Relaxed structures: P-3m1 Mg3Sb2(0001) on P-3m1 CaI2(0001)

1 cell of Mg3Sb2(0001) on 1 of CaI2(0001), with [1-210] along [11-20]; the film is strained by −1.9% and −1.9% in the plane and +1.2% along its normal. The learned potential PET-MAD placed the film on the substrate, for up to three pairs of terminations. DFT then relaxed up to 6 Å on each side of the interface, with the rest of the substrate held and the rest of the film rigid, and the same atoms of each slab alone.

The interface (3 Ca, 6 I, 12 Mg and 8 Sb atoms), relaxed in r2SCAN+rVV10:
29
Lattice="4.4726 0 0 -2.2363 3.8734 0 0 0 60.48" pbc="T T F"
I 2.234 1.289 6.526
Ca 2.233 3.868 8.292
I -0.001 2.583 10.07
I 2.236 1.291 13.534
Ca 0 0 15.313
I 0 2.582 17.092
I 2.219 1.326 20.407
Ca -0.018 0.036 22.162
I -0.019 2.619 23.916
Mg -0.04 2.622 27.134
Sb 4.431 0.041 27.914
Mg 2.213 1.322 29.646
Sb -0.013 2.607 31.29
Mg -0.015 0.026 32.328
Mg -0.015 2.609 34.23
Sb -0.014 0.026 35.27
Mg 2.221 1.317 36.924
Sb -0.015 2.608 38.579
Mg -0.015 0.026 39.619
Mg -0.015 2.609 41.521
Sb -0.014 0.026 42.561
Mg 2.221 1.317 44.215
Sb -0.015 2.608 45.87
Mg -0.015 0.026 46.91
Mg -0.015 2.609 48.812
Sb -0.013 0.027 49.85
Mg 2.222 1.325 51.465
Sb -0.02 2.609 53.202
Mg 4.452 0.027 54.01

The strained slab of P-3m1 Mg3Sb2(0001) alone (12 Mg and 8 Sb atoms), relaxed in r2SCAN+rVV10:
20
Lattice="4.4726 0 0 -2.2363 3.8734 0 0 0 40.32" pbc="T T F"
Mg -0.043 2.631 6.711
Sb 4.427 0.05 7.495
Mg 2.204 1.33 9.232
Sb -0.028 2.617 10.877
Mg 4.441 0.037 11.913
Mg -0.031 2.619 13.814
Sb 4.442 0.037 14.855
Mg 2.205 1.328 16.509
Sb -0.031 2.619 18.163
Mg 4.441 0.037 19.204
Mg -0.031 2.619 21.105
Sb 4.442 0.037 22.146
Mg 2.205 1.328 23.8
Sb -0.031 2.619 25.454
Mg 4.441 0.037 26.495
Mg -0.031 2.619 28.396
Sb 4.443 0.037 29.434
Mg 2.206 1.335 31.049
Sb -0.036 2.62 32.786
Mg 4.436 0.038 33.595
